Relaxed structures: CuIn2PSe2

In CuIn2PSe2, one Cu atom in 5 was replaced by Zn or Cd. All runs used one cell of 30 atoms, in which the atoms and the lattice relaxed.

CuIn2PSe2 (I-4m2), relaxed in N12 (VASP):
{"group": "I-4m2", "cell": {"a": 4.119, "c": 17.362}, "sites": [["Cu", "2a", 0, 0, 0], ["In", "4e", 0, 0, 0.3342], ["P", "2c", 0, 0.5, 0.25], ["Se", "4f", 0, 0.5, 0.5734]]}

CuIn2PSe2 (I-4m2), relaxed in r2SCAN+D3(BJ) (our DFT code):
{"group": "I-4m2", "cell": {"a": 4.126, "c": 17.333}, "sites": [["Cu", "2a", 0, 0, 0], ["In", "4e", 0, 0, 0.3351], ["P", "2c", 0, 0.5, 0.25], ["Se", "4f", 0, 0.5, 0.5724]]}

Zn substituting for Cu in CuIn2PSe2 (I-4m2), 1 in 5, relaxed in r2SCAN (our DFT code):
{"group": "I-4", "cell": {"a": 9.349, "c": 17.462}, "sites": [["Cu", "8g", 0.0997, 0.2987, 0.4977], ["In", "4e", 0, 0, 0.3359], ["In", "8g", 0.0973, 0.3024, 0.1655], ["In", "8g", 0.1047, 0.3018, 0.8343], ["P", "2d", 0, 0.5, 0.75], ["P", "8g", 0.1004, 0.8001, 0.2507], ["Se", "4f", 0, 0.5, 0.0719], ["Se", "8g", 0.098, 0.7999, 0.5718], ["Se", "8g", 0.1006, 0.7967, 0.9262], ["Zn", "2a", 0, 0, 0]]}

Zn substituting for Cu in CuIn2PSe2 (I-4m2), 1 in 5, relaxed in PBEsol (our DFT code):
{"group": "I-4", "cell": {"a": 9.291, "c": 17.348}, "sites": [["Cu", "8g", 0.0997, 0.2987, 0.4977], ["In", "4e", 0, 0, 0.3362], ["In", "8g", 0.0971, 0.3025, 0.1653], ["In", "8g", 0.1049, 0.3018, 0.8346], ["P", "2d", 0, 0.5, 0.75], ["P", "8g", 0.1004, 0.8001, 0.2508], ["Se", "4f", 0, 0.5, 0.0704], ["Se", "8g", 0.0981, 0.7999, 0.5703], ["Se", "8g", 0.1013, 0.7954, 0.9271], ["Zn", "2a", 0, 0, 0]]}

Zn substituting for Cu in CuIn2PSe2 (I-4m2), 1 in 5, relaxed in N12 (VASP):
{"group": "I-4", "cell": {"a": 9.283, "c": 17.392}, "sites": [["Cu", "8g", 0.0995, 0.2986, 0.4976], ["In", "4e", 0, 0, 0.3348], ["In", "8g", 0.0973, 0.3023, 0.1663], ["In", "8g", 0.1046, 0.3017, 0.8336], ["P", "2d", 0, 0.5, 0.75], ["P", "8g", 0.1005, 0.8, 0.2507], ["Se", "4f", 0, 0.5, 0.0729], ["Se", "8g", 0.0979, 0.8, 0.5728], ["Se", "8g", 0.1007, 0.7966, 0.9254], ["Zn", "2a", 0, 0, 0]]}

Zn substituting for Cu in CuIn2PSe2 (I-4m2), 1 in 5, relaxed in r2SCAN+D3(BJ) (our DFT code):
{"group": "I-4", "cell": {"a": 9.303, "c": 17.363}, "sites": [["Cu", "8g", 0.1, 0.2988, 0.4977], ["In", "4e", 0, 0, 0.3359], ["In", "8g", 0.0973, 0.3024, 0.1654], ["In", "8g", 0.1048, 0.3018, 0.8344], ["P", "2d", 0, 0.5, 0.75], ["P", "8g", 0.1004, 0.8, 0.2508], ["Se", "4f", 0, 0.5, 0.0717], ["Se", "8g", 0.0979, 0.7998, 0.5715], ["Se", "8g", 0.1005, 0.7965, 0.9264], ["Zn", "2a", 0, 0, 0]]}

Zn substituting for Cu in CuIn2PSe2 (I-4m2), 1 in 5, relaxed in HSE06 (our DFT code):
{"group": "I-4", "cell": {"a": 9.366, "c": 17.514}, "sites": [["Cu", "8g", 0.1001, 0.2987, 0.4976], ["In", "4e", 0, 0, 0.3352], ["In", "8g", 0.0974, 0.3025, 0.1662], ["In", "8g", 0.1045, 0.3017, 0.8338], ["P", "2d", 0, 0.5, 0.75], ["P", "8g", 0.1005, 0.8001, 0.2507], ["Se", "4f", 0, 0.5, 0.0741], ["Se", "8g", 0.0977, 0.7997, 0.574], ["Se", "8g", 0.1002, 0.798, 0.9245], ["Zn", "2a", 0, 0, 0]]}

Cd substituting for Cu in CuIn2PSe2 (I-4m2), 1 in 5, relaxed in r2SCAN (our DFT code):
{"group": "I-4", "cell": {"a": 9.386, "c": 17.58}, "sites": [["Cd", "2a", 0, 0, 0], ["Cu", "8g", 0.0918, 0.2973, 0.4971], ["In", "4e", 0, 0, 0.3354], ["In", "8g", 0.0998, 0.3043, 0.1666], ["In", "8g", 0.106, 0.3031, 0.8334], ["P", "2d", 0, 0.5, 0.75], ["P", "8g", 0.0986, 0.801, 0.2496], ["Se", "4f", 0, 0.5, 0.0729], ["Se", "8g", 0.1016, 0.8022, 0.5725], ["Se", "8g", 0.1071, 0.7824, 0.9219]]}

Cd substituting for Cu in CuIn2PSe2 (I-4m2), 1 in 5, relaxed in PBEsol (our DFT code):
{"group": "I-4", "cell": {"a": 9.329, "c": 17.446}, "sites": [["Cd", "2a", 0, 0, 0], ["Cu", "8g", 0.0918, 0.2973, 0.4971], ["In", "4e", 0, 0, 0.3358], ["In", "8g", 0.0995, 0.3041, 0.1663], ["In", "8g", 0.1062, 0.303, 0.8337], ["P", "2d", 0, 0.5, 0.75], ["P", "8g", 0.0986, 0.801, 0.2498], ["Se", "4f", 0, 0.5, 0.0714], ["Se", "8g", 0.1016, 0.8022, 0.571], ["Se", "8g", 0.1075, 0.7813, 0.923]]}

Cd substituting for Cu in CuIn2PSe2 (I-4m2), 1 in 5, relaxed in N12 (VASP):
{"group": "I-4", "cell": {"a": 9.317, "c": 17.515}, "sites": [["Cd", "2a", 0, 0, 0], ["Cu", "8g", 0.092, 0.2972, 0.497], ["In", "4e", 0, 0, 0.3344], ["In", "8g", 0.0995, 0.3041, 0.1674], ["In", "8g", 0.1058, 0.3029, 0.8326], ["P", "2d", 0, 0.5, 0.75], ["P", "8g", 0.0988, 0.8008, 0.2497], ["Se", "4f", 0, 0.5, 0.0738], ["Se", "8g", 0.1013, 0.802, 0.5736], ["Se", "8g", 0.1071, 0.7829, 0.9212]]}

Cd substituting for Cu in CuIn2PSe2 (I-4m2), 1 in 5, relaxed in r2SCAN+D3(BJ) (our DFT code):
{"group": "I-4", "cell": {"a": 9.34, "c": 17.478}, "sites": [["Cd", "2a", 0, 0, 0], ["Cu", "8g", 0.0919, 0.2973, 0.497], ["In", "4e", 0, 0, 0.3355], ["In", "8g", 0.0998, 0.3042, 0.1665], ["In", "8g", 0.1062, 0.3031, 0.8335], ["P", "2d", 0, 0.5, 0.75], ["P", "8g", 0.0985, 0.8011, 0.2496], ["Se", "4f", 0, 0.5, 0.0727], ["Se", "8g", 0.1015, 0.8022, 0.5723], ["Se", "8g", 0.1072, 0.7821, 0.9221]]}

Cd substituting for Cu in CuIn2PSe2 (I-4m2), 1 in 5, relaxed in HSE06 (our DFT code):
{"group": "I-4", "cell": {"a": 9.397, "c": 17.645}, "sites": [["Cd", "2a", 0, 0, 0], ["Cu", "8g", 0.0932, 0.2974, 0.497], ["In", "4e", 0, 0, 0.3347], ["In", "8g", 0.0996, 0.3043, 0.1673], ["In", "8g", 0.1058, 0.303, 0.8328], ["P", "2d", 0, 0.5, 0.75], ["P", "8g", 0.0987, 0.8009, 0.2496], ["Se", "4f", 0, 0.5, 0.0751], ["Se", "8g", 0.1007, 0.8017, 0.5747], ["Se", "8g", 0.1062, 0.7851, 0.9204]]}
